Relaxed crystal structures

FeAs2 (Pnnm), relaxed in r2SCAN:
{"group": "Pnnm", "cell": {"a": 5.25, "b": 5.966, "c": 2.873}, "sites": [["Fe", "2a", 0, 0, 0], ["As", "4g", 0.1787, 0.363, 0]]}

BeZnSn2As4 (I-4), relaxed in HSEsol:
{"group": "I-4", "cell": {"a": 5.685, "c": 11.453}, "sites": [["Be", "2a", 0, 0, 0], ["Zn", "2c", 0, 0.5, 0.25], ["Sn", "2b", 0, 0, 0.5], ["Sn", "2d", 0, 0.5, 0.75], ["As", "8g", 0.2131, 0.2357, 0.1194]]}
